Relaxed crystal structures

TaAl (P4/mmm), relaxed in r2SCAN:
{"group": "P4/mmm", "cell": {"a": 2.82, "c": 4.166}, "sites": [["Ta", "1a", 0, 0, 0], ["Al", "1d", 0.5, 0.5, 0.5]]}

AlGe (P63/mmc), relaxed in r2SCAN:
{"group": "P6_3/mmc", "cell": {"a": 4.275, "c": 5.734}, "sites": [["Al", "2c", "1/3", "2/3", 0.25], ["Ge", "2d", "1/3", "2/3", 0.75]]}
